Relaxed structures: I4/mmm TiAl3(112) on R-3 Mo3Te4(10-11)

2 cells of TiAl3(112) on 1 of Mo3Te4(10-11), with [1-31] along [1-10-1]; the film is strained by −2.7% and −4.8% in the plane and +0.6% along its normal. The learned potential PET-MAD placed the film on the substrate, for up to three pairs of terminations. DFT then relaxed up to 6 Å on each side of the interface, with the rest of the substrate held and the rest of the film rigid, and the same atoms of each slab alone.

The interface (36 Al, 12 Mo, 16 Te and 12 Ti atoms), relaxed in r2SCAN+rVV10:
76
Lattice="7.114 0 0 -0.31 7.1072 0 0 0 40.32" pbc="T T F"
Te 1.167 3.732 7.204
Te 4.827 5.024 7.88
Te 2.121 0.279 8.176
Mo 3.475 2.688 8.21
Te 5.711 1.329 9.043
Mo 2.496 4.835 9.358
Mo 1.144 2.504 9.649
Mo 4.728 3.69 10.272
Mo 3.352 1.299 10.52
Te 0.175 4.846 10.817
Te 3.727 5.874 11.663
Mo 2.414 3.473 11.769
Te 1.057 1.104 11.992
Te 4.814 2.337 12.649
Te 1.37 4.123 14.324
Te 5.096 5.324 14.945
Mo 3.756 2.96 15.212
Te 2.445 0.551 15.314
Te 6.045 1.634 16.034
Mo 2.814 5.11 16.492
Mo 1.496 2.781 16.7
Mo 5.078 3.954 17.284
Mo 3.742 1.559 17.539
Te 0.539 5.074 18.008
Te 4.195 6.139 18.757
Te 1.435 1.323 19.006
Mo 2.781 3.772 18.988
Te 5.275 2.55 19.529
Al 1.365 4.669 21.393
Ti 0.507 1.979 21.515
Ti 3.93 5.517 21.532
Al 2.481 0.291 21.616
Al 3.191 2.899 21.672
Al 6.564 6.476 21.67
Al 5.017 1.028 21.804
Al 5.983 3.966 21.804
Al 6.735 1.009 23.948
Al 2.218 1.852 23.923
Ti 4.851 2.76 23.907
Al 0.399 3.658 23.931
Al 2.992 4.527 23.896
Ti 1.137 6.296 23.874
Al 4.051 0.075 23.999
Al 5.629 5.451 23.981
Al 1.249 0.86 26.231
Al 3.88 1.749 26.228
Al 6.512 2.632 26.23
Ti 2.025 3.525 26.231
Al 4.651 4.414 26.231
Al 0.168 5.303 26.228
Al 2.8 6.186 26.23
Ti 5.427 7.079 26.231
Ti 2.912 0.736 28.526
Al 5.537 1.624 28.526
Al 1.054 2.513 28.523
Al 3.687 3.396 28.525
Ti 6.314 4.289 28.526
Al 1.825 5.178 28.526
Al 4.456 6.067 28.523
Al -0.025 6.95 28.525
Al 4.576 0.613 30.829
Ti 0.083 1.499 30.841
Al 2.714 2.396 30.83
Al 5.366 3.303 30.796
Al 0.864 4.166 30.829
Ti 3.485 5.053 30.841
Al 6.116 5.949 30.83
Al 1.654 6.856 30.796
Al 1.746 1.344 33.144
Ti 4.395 2.29 33.058
Al 6.968 3.156 33.143
Al 5.148 4.898 33.144
Ti 0.683 5.844 33.058
Al 3.256 6.71 33.143
Al 6.161 0.418 33.19
Al 2.449 3.971 33.19

The strained slab of I4/mmm TiAl3(112) alone (36 Al and 12 Ti atoms), relaxed in r2SCAN+rVV10:
48
Lattice="7.114 0 0 -0.31 7.1072 0 0 0 25.6" pbc="T T F"
Al 2.443 0.287 6.88
Al 5.845 3.84 6.879
Al 5.058 1.126 7.047
Al 3.168 2.935 7.047
Al 1.345 4.679 7.047
Al 6.57 6.489 7.047
Ti 0.516 1.99 7.136
Ti 3.918 5.543 7.136
Al 4.051 0.117 9.33
Al 2.203 1.885 9.33
Ti 4.838 2.787 9.332
Al 0.339 3.67 9.33
Al 5.605 5.438 9.33
Ti 1.126 6.341 9.332
Al 6.672 0.988 9.384
Al 2.96 4.542 9.384
Al 1.236 0.886 11.654
Al 3.867 1.775 11.651
Al 6.499 2.658 11.653
Ti 2.012 3.551 11.654
Al 4.638 4.44 11.654
Al 0.155 5.329 11.651
Al 2.788 6.212 11.653
Ti 5.414 7.105 11.654
Ti 2.899 0.762 13.949
Al 5.524 1.65 13.949
Al 1.041 2.539 13.946
Al 3.674 3.422 13.948
Ti 6.301 4.315 13.949
Al 1.812 5.204 13.949
Al 4.443 6.093 13.946
Al -0.038 6.976 13.948
Al 5.353 3.329 16.219
Al 1.641 6.882 16.219
Al 4.563 0.639 16.251
Ti 0.07 1.525 16.264
Al 2.701 2.422 16.253
Al 0.851 4.192 16.251
Ti 3.472 5.079 16.264
Al 6.103 5.975 16.253
Ti 4.382 2.316 18.481
Ti 0.67 5.87 18.481
Al 6.148 0.444 18.613
Al 1.733 1.37 18.567
Al 6.955 3.182 18.565
Al 2.436 3.998 18.613
Al 5.135 4.924 18.567
Al 3.243 6.736 18.565
